Relaxed surfaces of Y3IrTe2 (C2/m)

Miller indices refer to the conventional cell with roughly a = 7.3 Å, b = 12.7 Å, c = 7.5 Å, beta = 109.0°. A slab's termination, or an adsorbate's site, needn't be the most stable one. Unless it was free, the lattice is the bulk crystal's, which may come from another functional.

A (10-1) slab with F added as an adsorbate (1 F, 6 Ir, 12 Te and 18 Y atoms), relaxed in RPBE with the first 22 atoms held:
37
Lattice="8.7819 0 0 0 12.8446 0 0 0 21.9212" pbc="T T F"
Te 6.662 6.422 6.207
Te 2.308 2.046 6.416
Te 2.308 10.799 6.416
Te 2.425 6.422 6.47
Y 4.857 0 6.746
Y 8.546 0 6.694
Ir 6.706 2.147 6.742
Y 4.716 4.007 6.713
Y 4.716 8.838 6.713
Ir 6.706 10.698 6.742
Y 0.014 4.164 6.993
Y 0.014 8.681 6.993
Y 6.741 2.339 9.496
Y 6.741 10.506 9.496
Te 0 0 9.711
Te 4.391 0 9.711
Ir 0 4.298 9.711
Te 4.391 4.42 9.711
Y 1.828 6.422 9.682
Y 6.954 6.422 9.739
Te 4.391 8.425 9.711
Ir 0 8.547 9.711
Y 2.055 10.516 9.935
Y 2.082 2.327 10.003
Y 8.776 4.152 12.419
Y 8.766 8.695 12.421
Ir 2.053 2.08 12.707
Y 4.118 8.81 12.706
Ir 2.112 10.673 12.681
Y 0.253 12.812 12.72
Y 3.945 12.822 12.674
Te 6.553 1.982 12.885
Te 6.435 6.457 12.931
Te 6.478 10.797 13.011
Te 2.104 6.46 13.06
Y 4.17 4.027 13.165
F 4.159 3.986 15.154

A (10-1) slab with F added as an adsorbate (1 F, 6 Ir, 12 Te and 18 Y atoms), relaxed in RPBE with the first 22 atoms held:
37
Lattice="8.7819 0 0 0 12.8446 0 0 0 21.9212" pbc="T T F"
Te 6.662 6.422 6.207
Te 2.308 2.046 6.416
Te 2.308 10.799 6.416
Te 2.425 6.422 6.47
Y 4.857 0 6.746
Y 8.546 0 6.694
Ir 6.706 2.147 6.742
Y 4.716 4.007 6.713
Y 4.716 8.838 6.713
Ir 6.706 10.698 6.742
Y 0.014 4.164 6.993
Y 0.014 8.681 6.993
Y 6.741 2.339 9.496
Y 6.741 10.506 9.496
Te 0 0 9.711
Te 4.391 0 9.711
Ir 0 4.298 9.711
Te 4.391 4.42 9.711
Y 1.828 6.422 9.682
Y 6.954 6.422 9.739
Te 4.391 8.425 9.711
Ir 0 8.547 9.711
Y 2.115 2.33 9.573
Y 2.028 10.505 9.923
Ir 1.61 2.047 12.169
Y 8.624 4.361 12.417
Y 8.743 8.607 12.438
Y 4.008 8.74 12.715
Ir 2.049 10.621 12.693
Y 0.058 12.484 12.718
Y 3.761 0.088 12.803
Te 6.684 2.006 12.757
Y 3.688 3.501 12.911
Te 6.357 6.481 12.95
Te 6.315 10.723 13.034
Te 2.15 6.291 13.259
F 3.864 1.785 14.336

A (10-1) slab (6 Ir, 12 Te and 18 Y atoms), relaxed in RPBE with the first 22 atoms held:
36
Lattice="8.7819 0 0 0 12.8446 0 0 0 21.9212" pbc="T T F"
Te 6.662 6.422 6.207
Te 2.308 2.046 6.416
Te 2.308 10.799 6.416
Te 2.425 6.422 6.47
Y 4.857 0 6.746
Y 8.546 0 6.694
Ir 6.706 2.147 6.742
Y 4.716 4.007 6.713
Y 4.716 8.838 6.713
Ir 6.706 10.698 6.742
Y 0.014 4.164 6.993
Y 0.014 8.681 6.993
Y 6.741 2.339 9.496
Y 6.741 10.506 9.496
Te 0 0 9.711
Te 4.391 0 9.711
Ir 0 4.298 9.711
Te 4.391 4.42 9.711
Y 1.828 6.422 9.682
Y 6.954 6.422 9.739
Te 4.391 8.425 9.711
Ir 0 8.547 9.711
Y 2.04 2.339 9.938
Y 2.04 10.508 9.932
Y 8.777 4.16 12.426
Y 8.775 8.692 12.427
Y 0.243 0.004 12.725
Y 3.931 0.008 12.675
Ir 2.085 2.154 12.687
Y 4.09 4.017 12.705
Y 4.085 8.846 12.705
Ir 2.084 10.703 12.683
Te 6.479 2.05 13.006
Te 6.368 6.428 12.953
Te 6.48 10.805 13.009
Te 2.129 6.427 13.199
